Relaxed crystal structures

Sn3Ge20 (Pm-3n), relaxed in r2SCAN+rVV10:
{"group": "Pm-3n", "cell": {"a": 10.784}, "sites": [["Sn", "6c", 0.25, 0, 0.5], ["Ge", "16i", 0.1836, 0.1836, 0.1836], ["Ge", "24k", 0, 0.2981, 0.1143]]}

SrSn2N2 (R-3m), relaxed in r2SCAN+rVV10:
{"group": "R-3m", "cell": {"a": 3.432, "c": 28.508}, "sites": [["Sr", "3a", 0, 0, 0], ["Sn", "6c", 0, 0, 0.2317], ["N", "6c", 0, 0, 0.3924]]}

CsKSn2O3 (R-3m), relaxed in r2SCAN+rVV10:
{"group": "R-3m", "cell": {"a": 6.169, "c": 14.781}, "sites": [["Cs", "3a", 0, 0, 0], ["K", "3b", 0, 0, 0.5], ["Sn", "6c", 0, 0, 0.2636], ["O", "9e", 0.5, 0, 0]]}

RbKSn2O3 (P213), relaxed in r2SCAN+rVV10:
{"group": "P2_13", "cell": {"a": 8.44}, "sites": [["Rb", "4a", 0.2479, 0.2479, 0.2479], ["K", "4a", 0.7393, 0.7393, 0.7393], ["Sn", "4a", 0.0094, 0.0094, 0.0094], ["Sn", "4a", 0.5059, 0.5059, 0.5059], ["O", "12b", 0.9877, 0.005, 0.2516]]}

K2Sn2O3 (Pmna), relaxed in r2SCAN+rVV10:
{"group": "Pmna", "cell": {"a": 5.97, "b": 8.289, "c": 5.808}, "sites": [["K", "2b", 0.5, 0, 0], ["K", "2c", 0.5, 0.5, 0], ["Sn", "4h", 0, 0.2461, 0.0127], ["O", "2a", 0, 0, 0], ["O", "4g", 0.25, 0.2705, 0.25]]}

K2Sn2O3 (P42/nnm), relaxed in r2SCAN+rVV10:
{"group": "P4_2/nnm", "origin": 1, "cell": {"a": 8.279, "c": 8.447}, "sites": [["K", "4g", 0, 0, 0.2272], ["K", "4d", 0, 0.5, 0.25], ["Sn", "8m", 0.2464, 0.2464, 0.0094], ["O", "8i", 0.2628, 0, 0], ["O", "4e", 0.25, 0.25, 0.25]]}
